Relaxed structures from a DFT study of these cases:
- pentakis(dimethylamido)tantalum adsorbed on a full inhibitor layer of butanethiol (bound by BuSH → C4H9S* + ½ H2; 6.1 per nm²) on bare Cu(111)
- the reaction [C4H9S]* + Ta(NMe2)5 → NMe2* + [C4H9S]Ta(NMe2)4 (Ta(NMe2)5 = pentakis(dimethylamido)tantalum) at a full inhibitor layer of butanethiol (bound by BuSH → C4H9S* + ½ H2; 6.1 per nm²) on bare Cu(111)
- the reaction Ta(NMe2)5 → Ta(NMe2)4* + NMe2* (Ta(NMe2)5 = pentakis(dimethylamido)tantalum) at a full inhibitor layer of butanethiol (bound by BuSH → C4H9S* + ½ H2; 6.1 per nm²) on bare Cu(111)
- the reaction Ta(NMe2)5 → C10H29N5Ta* + H* (by C-H scission; Ta(NMe2)5 = pentakis(dimethylamido)tantalum) at a full inhibitor layer of butanethiol (bound by BuSH → C4H9S* + ½ H2; 6.1 per nm²) on bare Cu(111)
- pentakis(dimethylamido)tantalum adsorbed on a full inhibitor layer of butanethiol (bound by BuSH → C4H9S* + ½ H2; 6.1 per nm²), less one molecule per cell, on bare Cu(111)
- the reaction [C4H9S]* + Ta(NMe2)5 → NMe2* + [C4H9S]Ta(NMe2)4 (Ta(NMe2)5 = pentakis(dimethylamido)tantalum) at a full inhibitor layer of butanethiol (bound by BuSH → C4H9S* + ½ H2; 6.1 per nm²), less one molecule per cell, on bare Cu(111)
- the reaction Ta(NMe2)5 → Ta(NMe2)4* + NMe2* (Ta(NMe2)5 = pentakis(dimethylamido)tantalum) at a full inhibitor layer of butanethiol (bound by BuSH → C4H9S* + ½ H2; 6.1 per nm²), less one molecule per cell, on bare Cu(111)
- the reaction Ta(NMe2)5 → C10H29N5Ta* + H* (by C-H scission; Ta(NMe2)5 = pentakis(dimethylamido)tantalum) at a full inhibitor layer of butanethiol (bound by BuSH → C4H9S* + ½ H2; 6.1 per nm²), less one molecule per cell, on bare Cu(111)

They can include metastable forms and reference structures, such as a clean host or a free molecule. Learned potentials proposed many of the starting structures, and made any amorphous part.

A slab (C46Cu108H111N5S9Ta), relaxed in r2SCAN+rVV10 with the first 54 atoms held:
280
Lattice="13.0813 0 0 -6.5407 11.3288 0 0 0 35" pbc="T T F"
Cu 2.907 0 6
Cu 7.267 0 6
Cu 11.628 0 6
Cu 0.727 1.259 6
Cu 5.087 1.259 6
Cu 9.448 1.259 6
Cu -1.454 2.518 6
Cu 2.907 2.518 6
Cu 7.267 2.518 6
Cu 0.727 3.776 6
Cu 5.087 3.776 6
Cu 9.448 3.776 6
Cu -1.454 5.035 6
Cu 2.907 5.035 6
Cu 7.267 5.035 6
Cu -3.634 6.294 6
Cu 0.727 6.294 6
Cu 5.087 6.294 6
Cu -1.454 7.553 6
Cu 2.907 7.553 6
Cu 7.267 7.553 6
Cu -3.634 8.811 6
Cu 0.727 8.811 6
Cu 5.087 8.811 6
Cu -5.814 10.07 6
Cu -1.453 10.07 6
Cu 2.907 10.07 6
Cu 1.454 0 8.056
Cu 5.814 0 8.056
Cu 10.174 0 8.056
Cu -0.727 1.259 8.056
Cu 3.634 1.259 8.056
Cu 7.994 1.259 8.056
Cu 1.454 2.518 8.056
Cu 5.814 2.518 8.056
Cu 10.174 2.518 8.056
Cu -0.727 3.776 8.056
Cu 3.634 3.776 8.056
Cu 7.994 3.776 8.056
Cu -2.907 5.035 8.056
Cu 1.454 5.035 8.056
Cu 5.814 5.035 8.056
Cu -0.727 6.294 8.056
Cu 3.634 6.294 8.056
Cu 7.994 6.294 8.056
Cu -2.907 7.553 8.056
Cu 1.454 7.553 8.056
Cu 5.814 7.553 8.056
Cu -5.087 8.811 8.056
Cu -0.727 8.811 8.056
Cu 3.634 8.811 8.056
Cu -2.907 10.07 8.056
Cu 1.454 10.07 8.056
Cu 5.814 10.07 8.056
Cu 2.166 1.249 10.136
Cu 6.526 1.249 10.135
Cu 10.888 1.25 10.133
Cu -0.003 2.516 10.094
Cu 4.356 2.515 10.095
Cu 8.717 2.516 10.093
Cu 2.179 3.757 10.096
Cu 6.539 3.757 10.095
Cu 10.899 3.758 10.094
Cu -0.013 5.025 10.135
Cu 4.347 5.025 10.133
Cu 8.706 5.026 10.135
Cu -2.184 6.293 10.094
Cu 2.177 6.291 10.094
Cu 6.537 6.292 10.093
Cu 0 7.533 10.095
Cu 4.359 7.533 10.093
Cu 8.719 7.534 10.094
Cu -2.19 8.801 10.131
Cu 2.167 8.802 10.132
Cu 6.527 8.802 10.135
Cu -4.364 10.068 10.093
Cu -0.002 10.069 10.093
Cu 4.357 10.069 10.092
Cu -2.182 11.31 10.096
Cu 2.179 11.311 10.094
Cu 6.54 11.311 10.095
Cu 0.73 1.253 12.15
Cu 5.094 1.252 12.149
Cu 9.457 1.254 12.147
Cu -1.445 2.561 12.143
Cu 2.914 2.556 12.149
Cu 7.276 2.557 12.147
Cu 0.735 3.723 12.148
Cu 5.097 3.72 12.144
Cu 9.454 3.723 12.145
Cu -1.448 5.03 12.146
Cu 2.917 5.028 12.148
Cu 7.269 5.03 12.149
Cu -3.627 6.336 12.146
Cu 0.737 6.332 12.148
Cu 5.098 6.335 12.145
Cu -1.441 7.498 12.147
Cu 2.917 7.496 12.142
Cu 7.274 7.502 12.146
Cu -3.616 8.806 12.139
Cu 0.735 8.805 12.147
Cu 5.089 8.806 12.145
Cu -5.807 10.108 12.146
Cu -1.441 10.111 12.145
Cu 2.918 10.112 12.143
Cu -3.627 11.275 12.148
Cu 0.737 11.275 12.146
Cu 5.098 11.275 12.145
S 3.578 1.248 13.921
S 7.941 1.248 13.916
S 12.274 1.255 13.918
S 1.405 5.024 13.92
S 5.732 5.024 13.919
S 10.111 5.027 13.913
S -0.781 8.801 13.919
S 3.546 8.804 13.914
S 7.975 8.802 13.907
H 0.989 0.353 15.247
H 1.002 2.123 15.249
H -1.173 4.138 15.245
H 7.532 4.132 15.247
H 7.541 5.902 15.244
H 5.377 7.93 15.213
H 5.365 9.701 15.211
H 5.369 0.361 15.264
H 9.722 0.354 15.266
H 5.364 2.131 15.269
H 9.726 2.125 15.27
H 3.188 4.135 15.272
H -1.175 5.908 15.251
H 3.183 5.905 15.281
H -3.333 7.909 15.267
H 1.002 7.894 15.262
C 4.74 8.812 15.327
H -3.333 9.68 15.274
H 1.013 9.664 15.273
C 0.362 1.242 15.354
C 4.733 1.244 15.368
C 9.09 1.241 15.367
C -1.808 5.022 15.352
C 2.551 5.017 15.374
C 6.904 5.02 15.352
C -3.967 8.795 15.365
C 0.374 8.783 15.367
C -2.593 5.017 16.65
C -4.776 8.789 16.647
C 3.98 8.808 16.639
H 3.285 0.359 16.684
H 7.635 0.365 16.681
H 11.991 0.379 16.676
C -0.421 1.247 16.653
C 3.941 1.238 16.662
C 8.295 1.241 16.659
H -1.073 2.128 16.68
H 3.276 2.11 16.685
H 7.635 2.116 16.679
H 1.099 4.129 16.682
H 9.825 4.144 16.669
H 5.458 4.156 16.683
C 1.754 5.009 16.665
C 6.124 5.027 16.653
H -3.251 5.894 16.681
H 1.087 5.879 16.685
H 5.468 5.906 16.679
H -1.098 7.915 16.664
H 3.327 7.927 16.68
H 7.64 7.918 16.65
C -0.424 8.78 16.656
H -5.432 9.667 16.665
H -1.073 9.664 16.682
H 3.313 9.678 16.677
H -1.034 4.129 17.837
H 7.695 5.892 17.845
H 5.579 7.955 17.799
H 5.551 9.701 17.809
H 1.13 0.356 17.851
H 5.502 0.373 17.867
H 9.834 0.359 17.879
C 0.477 1.236 17.886
C 4.834 1.242 17.9
C 9.184 1.241 17.899
H 1.147 2.103 17.855
H 5.489 2.12 17.872
H 9.857 2.106 17.864
H 3.311 4.146 17.876
H 7.68 4.146 17.852
C -1.694 5.003 17.881
C 2.641 5.013 17.906
C 7.026 5.025 17.883
H -1.03 5.876 17.857
H 3.295 5.892 17.881
H -3.251 7.895 17.874
H 1.09 7.867 17.892
C -3.907 8.772 17.9
C 0.446 8.754 17.91
C 4.905 8.817 17.851
H -3.239 9.641 17.892
H 1.125 9.615 17.904
C -0.313 1.24 19.188
C 4.041 1.233 19.2
C 8.384 1.263 19.195
H 9.939 4.122 19.238
C -2.476 4.989 19.187
C 1.844 5 19.205
C 6.24 5.038 19.188
H -1.079 7.912 19.207
H 3.516 7.901 19.238
H 7.693 7.892 19.222
C -4.729 8.764 19.182
C -0.396 8.767 19.179
C 4.142 8.794 19.166
H -1.01 9.671 19.227
H 3.406 0.344 19.27
H 7.712 0.402 19.257
H 12.116 0.364 19.255
H -0.95 2.127 19.261
H 3.386 2.107 19.269
H 7.766 2.163 19.262
H 1.208 4.112 19.269
H 5.591 4.161 19.265
H -3.097 5.884 19.289
H 1.189 5.874 19.278
H 5.602 5.923 19.253
H -5.361 9.654 19.252
H 3.48 9.661 19.255
H -1.807 4.948 20.048
H 4.815 8.8 20.027
H 0.349 1.232 20.057
H 4.7 1.239 20.071
H 9.038 1.241 20.07
H 2.502 5.003 20.077
H 6.905 5.04 20.055
H -4.09 8.738 20.066
H 0.211 8.734 20.087
H 2.102 7.643 21.016
H 1.807 10.074 20.979
H -2.34 9.842 21.143
H -0.767 6.993 21.628
H -1.03 10.699 21.969
H -0.308 5.343 22.087
C 2.177 7.694 22.11
C 1.897 10.069 22.073
C -1.984 10.19 22.123
H -1.972 5.898 22.326
H -3.557 8.075 22.325
H 2.96 10.219 22.311
C -0.919 6.213 22.376
H 3.243 7.796 22.36
H 1.812 6.754 22.52
H -2.708 10.94 22.48
H 1.334 10.914 22.469
N 1.413 8.817 22.629
N -1.84 9.077 23.037
C -3.112 8.432 23.266
N -0.556 6.677 23.703
H -3.842 9.121 23.719
H -2.997 7.577 23.932
Ta -0.073 8.648 23.934
H 5.335 1.056 24.475
H -0.22 4.75 24.51
H -1.889 5.314 24.607
H -2.221 10.938 24.649
C -0.841 5.644 24.674
N -0.165 10.553 24.667
H 7.79 0.782 24.812
H 2.06 6.775 24.877
C 5.249 0.076 24.968
H 1.909 10.482 25.044
C 1.045 11.119 25.24
H -0.665 6.008 25.684
N 0.672 8.102 25.734
C 1.729 7.121 25.857
H 5.178 0.273 26.049
H 0.961 11.247 26.329
H 1.418 6.236 26.434
H 2.597 7.553 26.376
H -0.566 9.292 26.935
C 0.188 8.509 27.032
H -0.265 7.668 27.581
H 1.004 8.894 27.663

A slab (C46Cu108H111N5S9Ta), relaxed in r2SCAN+rVV10 with the first 54 atoms held:
280
Lattice="13.0813 0 0 -6.5407 11.3288 0 0 0 35" pbc="T T F"
Cu 2.907 0 6
Cu 7.267 0 6
Cu 11.628 0 6
Cu 0.727 1.259 6
Cu 5.087 1.259 6
Cu 9.448 1.259 6
Cu -1.454 2.518 6
Cu 2.907 2.518 6
Cu 7.267 2.518 6
Cu 0.727 3.776 6
Cu 5.087 3.776 6
Cu 9.448 3.776 6
Cu -1.454 5.035 6
Cu 2.907 5.035 6
Cu 7.267 5.035 6
Cu -3.634 6.294 6
Cu 0.727 6.294 6
Cu 5.087 6.294 6
Cu -1.454 7.553 6
Cu 2.907 7.553 6
Cu 7.267 7.553 6
Cu -3.634 8.811 6
Cu 0.727 8.811 6
Cu 5.087 8.811 6
Cu -5.814 10.07 6
Cu -1.453 10.07 6
Cu 2.907 10.07 6
Cu 1.454 0 8.055
Cu 5.814 0 8.055
Cu 10.174 0 8.055
Cu -0.727 1.259 8.055
Cu 3.634 1.259 8.055
Cu 7.994 1.259 8.055
Cu 1.454 2.518 8.055
Cu 5.814 2.518 8.055
Cu 10.174 2.518 8.055
Cu -0.727 3.776 8.055
Cu 3.634 3.776 8.055
Cu 7.994 3.776 8.055
Cu -2.907 5.035 8.055
Cu 1.454 5.035 8.055
Cu 5.814 5.035 8.055
Cu -0.727 6.294 8.055
Cu 3.634 6.294 8.055
Cu 7.994 6.294 8.055
Cu -2.907 7.553 8.055
Cu 1.454 7.553 8.055
Cu 5.814 7.553 8.055
Cu -5.087 8.811 8.055
Cu -0.727 8.811 8.055
Cu 3.634 8.811 8.055
Cu -2.907 10.07 8.055
Cu 1.454 10.07 8.055
Cu 5.814 10.07 8.055
Cu 2.167 1.248 10.134
Cu 6.527 1.249 10.132
Cu 10.887 1.25 10.133
Cu -0.004 2.516 10.094
Cu 4.357 2.515 10.095
Cu 8.717 2.517 10.092
Cu 2.178 3.755 10.096
Cu 6.537 3.757 10.095
Cu 10.9 3.757 10.097
Cu -0.014 5.025 10.134
Cu 4.345 5.024 10.134
Cu 8.707 5.025 10.134
Cu -2.183 6.292 10.095
Cu 2.176 6.291 10.093
Cu 6.536 6.292 10.093
Cu -0.003 7.534 10.097
Cu 4.358 7.533 10.093
Cu 8.719 7.533 10.095
Cu -2.194 8.801 10.136
Cu 2.165 8.801 10.134
Cu 6.527 8.801 10.131
Cu -4.363 10.068 10.092
Cu -0.004 10.068 10.096
Cu 4.357 10.069 10.091
Cu -2.181 11.309 10.095
Cu 2.178 11.309 10.093
Cu 6.538 11.31 10.092
Cu 0.734 1.252 12.145
Cu 5.096 1.251 12.146
Cu 9.452 1.254 12.142
Cu -1.446 2.554 12.15
Cu 2.916 2.553 12.15
Cu 7.276 2.558 12.144
Cu 0.735 3.719 12.147
Cu 5.093 3.721 12.149
Cu 9.456 3.722 12.147
Cu -1.446 5.028 12.15
Cu 2.909 5.026 12.149
Cu 7.274 5.028 12.147
Cu -3.626 6.332 12.146
Cu 0.734 6.334 12.146
Cu 5.093 6.332 12.143
Cu 2.914 7.494 12.145
Cu 7.274 7.495 12.145
Cu -3.631 8.805 12.148
Cu 5.092 8.805 12.143
Cu -5.806 10.113 12.14
Cu 2.915 10.112 12.142
Cu -3.624 11.273 12.147
Cu 0.735 11.273 12.146
Cu 5.094 11.275 12.144
Cu -1.448 7.498 12.151
Cu 0.734 8.804 12.153
Cu -1.447 10.107 12.151
S 3.589 1.243 13.92
S 7.927 1.247 13.915
S 12.306 1.24 13.918
S 1.375 5.018 13.919
S 5.756 5.024 13.915
S 10.122 5.024 13.919
S -0.778 8.796 13.924
S 3.56 8.799 13.908
S 7.919 8.799 13.909
H 1.035 0.346 15.234
H 9.754 0.345 15.199
H 5.41 0.378 15.239
H 9.741 2.114 15.237
H 3.159 4.079 15.235
H -3.386 7.858 15.237
H 5.344 7.888 15.24
C 9.116 1.222 15.332
H 1.022 2.116 15.256
H 5.362 2.147 15.268
H -1.178 4.12 15.263
H 7.512 4.074 15.26
H 3.198 5.849 15.254
H 7.577 5.843 15.261
H -1.182 5.89 15.294
H 0.966 7.872 15.303
C 4.716 8.776 15.35
H -3.36 9.629 15.274
H 1.017 9.641 15.285
H 5.356 9.658 15.257
C 0.396 1.225 15.353
C 4.753 1.243 15.359
C -1.814 5.002 15.375
C 2.546 4.977 15.351
C 6.911 4.982 15.361
C -4.007 8.751 15.354
C 0.357 8.776 15.388
C 8.356 1.188 16.643
H 7.593 7.871 16.628
C -4.813 8.735 16.638
C 3.928 8.771 16.646
H 3.369 0.29 16.695
H 7.711 0.301 16.666
H 12.051 0.318 16.672
C -0.384 1.204 16.653
C 3.975 1.203 16.661
H 3.264 2.037 16.685
H -1.059 2.067 16.684
H 7.68 2.05 16.697
H 1.092 4.121 16.681
H 9.796 4.105 16.651
H 5.42 4.166 16.672
C -2.619 4.976 16.66
C 1.771 4.982 16.655
C 6.118 5.011 16.654
H -3.275 5.853 16.696
H 1.128 5.871 16.694
H 5.496 5.913 16.677
H 3.272 7.892 16.672
H -1.132 7.96 16.706
C -0.447 8.816 16.675
H -5.46 9.62 16.67
H 3.264 9.643 16.672
H -1.084 9.709 16.676
H 9.963 0.328 17.789
H 9.917 2.074 17.83
H 5.482 2.182 17.846
H 3.313 4.062 17.843
H 3.37 5.809 17.834
H 5.504 7.91 17.829
H 5.485 9.656 17.838
H 1.189 0.349 17.852
H 5.596 0.439 17.859
C 0.513 1.211 17.887
C 9.28 1.183 17.856
C 4.879 1.267 17.889
H 1.159 2.096 17.859
H -1.079 4.066 17.856
H 7.627 4.064 17.862
C -1.747 4.932 17.912
C 2.681 4.957 17.879
C 7.009 4.969 17.892
H -1.092 5.812 17.937
H 7.712 5.808 17.861
H -3.301 7.805 17.857
H 1.043 7.905 17.937
C -3.949 8.688 17.893
C 0.433 8.816 17.922
C 4.833 8.776 17.872
H -3.272 9.551 17.906
H 1.144 9.647 17.864
H 7.905 0.223 19.228
C 8.519 1.126 19.172
C -0.278 1.195 19.189
C 4.099 1.228 19.197
H 9.826 4.01 19.174
C -2.572 4.864 19.192
C 1.905 4.992 19.187
C 6.218 5.007 19.194
H 1.281 5.889 19.246
H 7.62 7.806 19.177
C -4.782 8.664 19.168
C 4.059 8.758 19.181
C -0.374 8.92 19.211
H -0.961 9.842 19.236
H 3.525 0.301 19.287
H 12.174 0.302 19.258
H 7.846 1.983 19.28
H -0.939 2.064 19.26
H 3.389 2.058 19.258
H 1.239 4.129 19.279
H 5.536 4.156 19.267
H -3.18 5.765 19.321
H 5.612 5.916 19.261
H 3.426 7.868 19.252
H -1.075 8.084 19.305
H -5.394 9.566 19.257
H 3.404 9.63 19.269
H 9.197 1.123 20.029
H 4.731 8.758 20.043
H 0.383 1.205 20.059
H 4.765 1.293 20.06
H -1.936 4.761 20.074
H 2.573 4.994 20.052
H 6.88 4.983 20.062
H -4.152 8.599 20.055
H 0.272 8.913 20.095
H -0.514 6.353 20.913
H 7.027 0.327 21.343
H 1.035 6.884 21.574
H 3.045 7.961 21.736
H -2.422 8.225 21.682
H -3.064 9.878 21.689
C 0.111 6.362 21.819
H -1.069 10.939 21.779
H 2.393 9.6 21.901
H 0.354 5.312 22.044
C 6.346 0.12 22.181
C -2.874 8.99 22.314
H -2.432 6.103 22.424
C 2.807 8.759 22.456
H 6.028 1.097 22.578
H -3.859 8.63 22.65
H 8.857 0.305 22.93
N -0.568 6.998 22.926
H 3.764 9.072 22.901
N 0.451 10.65 23.2
C -1.749 6.234 23.278
H 2.554 6.286 23.346
N -2.01 9.308 23.424
N 1.876 8.295 23.457
H -2.708 11.309 23.548
H -1.467 5.227 23.618
C 8.143 0.031 23.722
Ta -0.076 8.775 23.786
H -2.309 6.721 24.076
C 2.384 7.085 24.083
H 7.829 0.967 24.207
C -2.562 10.421 24.179
H 2.137 10.757 24.456
H 3.347 7.28 24.577
H -3.543 10.156 24.599
H 1.687 6.708 24.832
H -1.903 10.699 25.004
N -0.129 8.64 25.766
H -2.155 8.092 25.876
H 1.886 9.159 26.058
C -1.297 8.241 26.53
C 0.996 8.921 26.639
H -1.111 7.307 27.078
H 1.225 8.052 27.272
H -1.56 9.01 27.269
H 0.779 9.766 27.306

A slab (C46Cu108H111N5S9Ta), relaxed in r2SCAN+rVV10 with the first 54 atoms held:
280
Lattice="13.0813 0 0 -6.5407 11.3288 0 0 0 35" pbc="T T F"
Cu 2.907 0 6
Cu 7.267 0 6
Cu 11.628 0 6
Cu 0.727 1.259 6
Cu 5.087 1.259 6
Cu 9.448 1.259 6
Cu -1.454 2.518 6
Cu 2.907 2.518 6
Cu 7.267 2.518 6
Cu 0.727 3.776 6
Cu 5.087 3.776 6
Cu 9.448 3.776 6
Cu -1.454 5.035 6
Cu 2.907 5.035 6
Cu 7.267 5.035 6
Cu -3.634 6.294 6
Cu 0.727 6.294 6
Cu 5.087 6.294 6
Cu -1.454 7.553 6
Cu 2.907 7.553 6
Cu 7.267 7.553 6
Cu -3.634 8.811 6
Cu 0.727 8.811 6
Cu 5.087 8.811 6
Cu -5.814 10.07 6
Cu -1.453 10.07 6
Cu 2.907 10.07 6
Cu 1.454 0 8.056
Cu 5.814 0 8.056
Cu 10.174 0 8.056
Cu -0.727 1.259 8.056
Cu 3.634 1.259 8.056
Cu 7.994 1.259 8.056
Cu 1.454 2.518 8.056
Cu 5.814 2.518 8.056
Cu 10.174 2.518 8.056
Cu -0.727 3.776 8.056
Cu 3.634 3.776 8.056
Cu 7.994 3.776 8.056
Cu -2.907 5.035 8.056
Cu 1.454 5.035 8.056
Cu 5.814 5.035 8.056
Cu -0.727 6.294 8.056
Cu 3.634 6.294 8.056
Cu 7.994 6.294 8.056
Cu -2.907 7.553 8.056
Cu 1.454 7.553 8.056
Cu 5.814 7.553 8.056
Cu -5.087 8.811 8.056
Cu -0.727 8.811 8.056
Cu 3.634 8.811 8.056
Cu -2.907 10.07 8.056
Cu 1.454 10.07 8.056
Cu 5.814 10.07 8.056
Cu 6.515 1.244 10.136
Cu 10.891 1.253 10.134
Cu 0.007 2.526 10.095
Cu 4.326 2.522 10.123
Cu 8.712 2.511 10.088
Cu 6.537 3.75 10.096
Cu 2.153 3.76 10.092
Cu 10.908 3.754 10.085
Cu -0.015 5 10.135
Cu 4.37 5.028 10.098
Cu 8.709 5.024 10.123
Cu -2.172 6.287 10.093
Cu 2.17 6.293 10.085
Cu 6.549 6.298 10.088
Cu 0.011 7.502 10.114
Cu 4.36 7.537 10.088
Cu 8.728 7.533 10.094
Cu -2.184 8.793 10.138
Cu 2.169 8.804 10.128
Cu 6.532 8.806 10.134
Cu -4.358 10.073 10.091
Cu -0.001 10.057 10.098
Cu 4.363 10.077 10.097
Cu -2.183 11.305 10.093
Cu 2.177 11.31 10.096
Cu 6.543 11.322 10.098
Cu 2.168 1.267 10.155
Cu 9.447 1.241 12.146
Cu 0.712 1.283 12.134
Cu 5.076 1.26 12.143
Cu 7.277 2.543 12.148
Cu -1.423 2.578 12.109
Cu 5.099 3.714 12.144
Cu 9.461 3.708 12.121
Cu -1.465 5.025 12.13
Cu 7.289 5.025 12.138
Cu 2.975 5.055 12.054
Cu -3.618 6.346 12.141
Cu 5.114 6.346 12.124
Cu 2.904 7.491 12.136
Cu 7.284 7.506 12.145
Cu -3.621 8.815 12.144
Cu 0.737 8.756 12.146
Cu 5.092 8.811 12.143
Cu -5.806 10.117 12.142
Cu -1.452 10.105 12.15
Cu 2.911 10.1 12.145
Cu -3.64 11.303 12.146
Cu 0.727 11.253 12.149
Cu 2.796 2.658 12.227
Cu 0.749 6.187 12.194
Cu -1.416 7.477 12.153
Cu 5.091 11.282 12.159
S 1.468 4.467 13.605
S 3.617 1.242 13.906
S 7.937 1.229 13.925
S 12.303 1.289 13.891
S 5.777 5.028 13.892
S 10.059 5.001 13.895
S -0.767 8.786 13.923
S 3.568 8.78 13.916
S 7.94 8.81 13.92
H 2.89 5.898 14.951
C 2.426 4.921 15.115
H 0.929 0.218 15.206
H -1.209 4.082 15.185
H 3.231 4.182 15.168
H -1.176 5.857 15.175
H -3.313 7.931 15.224
H 1.058 7.908 15.239
H 5.366 7.86 15.23
H 5.395 9.63 15.235
H 5.298 0.225 15.29
H 9.719 0.327 15.271
C 0.363 1.144 15.34
H 1.061 1.982 15.27
H 5.434 1.988 15.289
H 9.739 2.096 15.266
H 7.513 4.104 15.286
C -1.821 4.982 15.295
C -3.964 8.8 15.348
C 4.749 8.755 15.343
H -3.349 9.7 15.257
H 1.008 9.673 15.287
C 4.731 1.156 15.379
C 9.095 1.219 15.37
C 6.866 4.98 15.388
H 7.492 5.875 15.351
C 0.397 8.769 15.363
H 1.015 3.981 16.446
C 1.599 4.907 16.39
H 0.872 5.726 16.371
H 11.958 0.308 16.645
C -0.428 1.157 16.635
H 5.365 4.03 16.582
H 9.801 4.158 16.638
C 5.997 4.924 16.629
C -2.586 5.007 16.605
H 5.306 5.776 16.624
H -3.212 5.908 16.641
C 3.977 8.762 16.648
H 3.196 0.401 16.674
H 7.646 0.361 16.707
C 3.923 1.221 16.66
C 8.311 1.233 16.671
H -1.054 2.057 16.671
H 3.332 2.145 16.668
H 7.654 2.111 16.687
H -1.028 7.822 16.659
H 7.739 7.849 16.692
H 3.287 7.91 16.661
C -0.383 8.71 16.663
C -4.738 8.763 16.652
H -5.452 9.594 16.672
H -1.06 9.571 16.721
H 3.346 9.659 16.694
H 3.22 4.206 17.607
C 2.487 5.021 17.627
H 3.076 5.944 17.567
H 1.106 0.215 17.81
H -1.081 4.051 17.817
C -1.673 4.972 17.824
H -0.951 5.792 17.759
H 1.202 7.822 17.812
H 5.518 7.818 17.818
H -3.231 9.749 17.831
H 5.382 0.235 17.903
H 9.875 0.372 17.874
C 0.466 1.104 17.869
C 4.795 1.162 17.911
C 9.212 1.244 17.902
H 1.151 1.959 17.857
H 5.528 1.975 17.879
H 9.873 2.118 17.862
H 7.467 4.061 17.95
C 6.777 4.913 17.941
H -3.122 8.006 17.858
C 0.525 8.681 17.887
C 4.881 8.709 17.875
C -3.836 8.837 17.88
H 1.169 9.568 17.882
H 5.565 9.565 17.86
H 7.408 5.809 18.005
C 1.727 4.979 18.944
H 1.135 4.064 19.03
H 1.037 5.822 19.038
H 5.192 3.964 19.076
C 5.839 4.842 19.141
C -2.455 5.084 19.121
H -3.029 6.014 19.139
H 12.074 0.24 19.211
C -0.315 1.086 19.177
C 3.983 1.248 19.198
C 8.432 1.25 19.211
H 3.395 2.17 19.232
H 9.919 4.255 19.23
H 5.19 5.721 19.181
H -0.873 7.719 19.245
H 3.427 7.837 19.233
C -0.244 8.614 19.2
C 4.097 8.7 19.182
C -4.621 8.812 19.185
H -5.321 9.65 19.242
H 3.28 0.414 19.277
H 7.795 0.364 19.294
H -0.905 1.997 19.312
H 7.778 2.126 19.276
H 7.874 7.892 19.273
H -0.901 9.481 19.318
H 3.48 9.599 19.277
H 2.409 5.012 19.798
H 0.355 1.002 20.036
H -1.8 5.068 19.998
H 4.763 8.66 20.048
H 4.627 1.23 20.08
H 9.103 1.268 20.074
H 6.379 4.782 20.087
H 0.435 8.587 20.056
H -3.956 8.874 20.051
H 8.332 5.509 20.659
H 0.095 4.648 21.325
H 0.725 2.998 21.356
H -3.758 6.786 21.364
C 8.506 6.09 21.57
H 7.603 6.671 21.794
C 0.165 3.749 21.938
H -0.846 6.678 22.008
H 7.486 3.68 22.215
N -1.14 3.255 22.296
H -0.521 1.25 22.457
Cu 10.501 4.305 22.48
H -0.341 8.308 22.5
N 8.856 5.223 22.701
H 0.79 3.991 22.819
C -0.474 7.272 22.844
H -4.763 9.284 22.793
C 7.726 4.35 23.049
C -1.025 2.031 23.052
H 0.516 6.886 23.127
H 11.074 1.647 23.336
H 6.829 4.94 23.273
H -3.066 9.222 23.305
C -4.096 9.136 23.653
H 7.978 3.743 23.919
N -1.407 7.209 23.949
H -0.427 2.147 23.978
H 6.674 7.875 23.982
Ta -3.123 6.253 24.163
N -4.307 7.841 24.281
H -4.295 9.95 24.362
C 7.416 7.71 24.777
H -0.884 9.077 24.805
H -1.559 3.939 24.999
C -0.961 8.015 25.077
H 7.249 6.71 25.19
H 0.024 7.687 25.436
H 7.212 8.438 25.575
N 10.063 5.201 25.834
H -1.665 7.939 25.912
C -2.056 4.112 25.957
H 10.53 3.176 26.25
H -1.291 4.342 26.712
H 8.785 6.384 27.007
C 9.469 5.541 27.112
H 8.907 4.693 27.528
H -2.843 5.815 27.85
